Relaxed structures from a DFT study of gaseous GeH3(NH2); name: aminogermane

They can include metastable forms and fragments. An ion may have rearranged or come apart. Learned potentials proposed many of the starting structures.

The neutral form of GeH3(NH2) (1 Ge, 5 H and 1 N atoms, singlet), relaxed in ωB97X-D3(BJ):
7
pbc="F F F"
Ge -0.457 -0.342 0.404
H -0.727 -1.669 -0.338
H -1.775 0.429 0.534
H 0.139 -0.657 1.781
N 0.734 0.769 -0.458
H 0.422 1.086 -1.366
H 1.664 0.384 -0.556

The cation of GeH3(NH2) (1 Ge, 5 H and 1 N atoms, charge +1, doublet), relaxed in ωB97X-D3(BJ):
7
pbc="F F F"
Ge -0.387 -0.49 0.641
H 0.037 -1.893 0.252
H -1.847 -0.111 0.478
H 0.34 0.126 1.83
N 0.451 0.577 -0.798
H 0.086 1.473 -1.133
H 1.321 0.318 -1.269
